Relaxed structures: I4/mmm VNi3(101) on P4/nmm NaMgAs(101)

8 cells of VNi3(101) on 3 of NaMgAs(101), with [15-1] along [1-1-1]; the film is strained by +0.6% and −1.8% in the plane and +0.9% along its normal. The learned potential PET-MAD placed the film on the substrate, for up to three pairs of terminations. DFT then relaxed up to 6 Å on each side of the interface, with the rest of the substrate held and the rest of the film rigid, and the same atoms of each slab alone.

The strained slab of I4/mmm VNi3(101) alone (96 Ni and 32 V atoms), relaxed in r2SCAN+rVV10:
128
Lattice="4.3654 8.321 0 -8.7307 8.321 0 0 0 25.6" pbc="T T F"
V 1.089 3.476 7.081
V -2.731 5.556 7.081
V -6.55 7.635 7.081
V -0.002 7.636 7.081
V -3.823 9.717 7.081
V 2.726 9.716 7.081
V -1.094 11.796 7.081
V -4.913 13.877 7.081
Ni 0.643 1.252 7.652
Ni -3.177 3.333 7.652
Ni -0.449 5.413 7.652
Ni -4.268 7.493 7.652
Ni 2.28 7.493 7.652
Ni -1.54 9.573 7.652
Ni -5.36 11.653 7.652
Ni -2.632 13.734 7.652
Ni -0.825 3.117 8.436
Ni -4.644 5.197 8.435
Ni 1.904 5.197 8.436
Ni -1.916 7.278 8.436
Ni -5.736 9.358 8.436
Ni 0.813 9.358 8.435
Ni -3.007 11.438 8.436
Ni -4.098 15.599 8.435
Ni -2.271 4.954 9.261
Ni -6.09 7.034 9.261
Ni 0.458 7.034 9.261
Ni -3.362 9.114 9.261
Ni 3.186 9.114 9.261
Ni -7.182 11.194 9.261
Ni -0.634 11.194 9.261
Ni -4.453 13.275 9.261
V -2.641 2.653 10.072
V 0.088 4.733 10.071
V -3.732 6.813 10.071
V 2.816 6.813 10.072
V -7.552 8.893 10.072
V -1.004 8.893 10.071
V -4.823 10.973 10.071
V -2.095 13.054 10.072
Ni -0.285 2.434 10.838
Ni -4.104 4.514 10.838
Ni -1.376 6.594 10.838
Ni -5.196 8.675 10.838
Ni 1.352 8.675 10.838
Ni -2.467 10.755 10.838
Ni -6.287 12.835 10.838
Ni -3.559 14.915 10.838
Ni -1.747 4.29 11.614
Ni -5.567 6.37 11.614
Ni 0.981 6.37 11.614
Ni -2.838 8.45 11.614
Ni 3.71 8.45 11.614
Ni -6.658 10.531 11.614
Ni -0.11 10.531 11.614
Ni -3.93 12.611 11.614
Ni 0.608 4.072 12.418
Ni -3.212 6.152 12.418
Ni -7.032 8.232 12.418
Ni -0.484 8.232 12.418
Ni -4.304 10.312 12.418
Ni 2.244 10.312 12.418
Ni -1.575 12.393 12.418
Ni -5.395 14.473 12.418
V 0.232 1.776 13.206
V -3.588 3.857 13.206
V -0.86 5.937 13.206
V -4.679 8.017 13.206
V 1.869 8.017 13.206
V -1.951 10.098 13.206
V -5.771 12.178 13.206
V -3.042 14.258 13.206
Ni -1.232 3.637 13.967
Ni -5.052 5.717 13.967
Ni 1.496 5.717 13.967
Ni -2.323 7.798 13.967
Ni -6.143 9.878 13.967
Ni 0.405 9.878 13.967
Ni -3.414 11.958 13.967
Ni -4.506 16.119 13.967
Ni 1.128 3.414 14.757
Ni -2.692 5.495 14.757
Ni -6.511 7.575 14.757
Ni 0.037 7.575 14.757
Ni -3.783 9.655 14.757
Ni 2.765 9.655 14.757
Ni -1.055 11.735 14.757
Ni -4.874 13.816 14.757
Ni -3.068 3.195 15.513
Ni -0.339 5.275 15.513
Ni -4.159 7.355 15.513
Ni 2.389 7.355 15.513
Ni -7.979 9.435 15.513
Ni -1.431 9.435 15.513
Ni -5.25 11.516 15.513
Ni -2.522 13.596 15.513
V -0.719 2.987 16.381
V -4.539 5.067 16.381
V 2.009 5.067 16.381
V -1.81 7.147 16.381
V -5.63 9.228 16.381
V 0.918 9.228 16.381
V -2.902 11.308 16.381
V -3.993 15.468 16.381
Ni -2.168 4.827 17.078
Ni -5.988 6.907 17.078
Ni 0.56 6.907 17.078
Ni -3.26 8.987 17.078
Ni 3.288 8.987 17.078
Ni -7.08 11.067 17.078
Ni -0.532 11.067 17.078
Ni -4.351 13.147 17.078
Ni -2.547 2.543 17.886
Ni 0.181 4.623 17.886
Ni -3.639 6.703 17.886
Ni 2.909 6.703 17.886
Ni -7.458 8.783 17.886
Ni -0.91 8.783 17.886
Ni -4.73 10.864 17.886
Ni -2.002 12.944 17.886
Ni -0.201 2.326 18.507
Ni -4.021 4.407 18.507
Ni -1.292 6.487 18.507
Ni -5.112 8.567 18.507
Ni 1.436 8.567 18.507
Ni -2.384 10.647 18.507
Ni -6.203 12.728 18.507
Ni -3.475 14.808 18.507
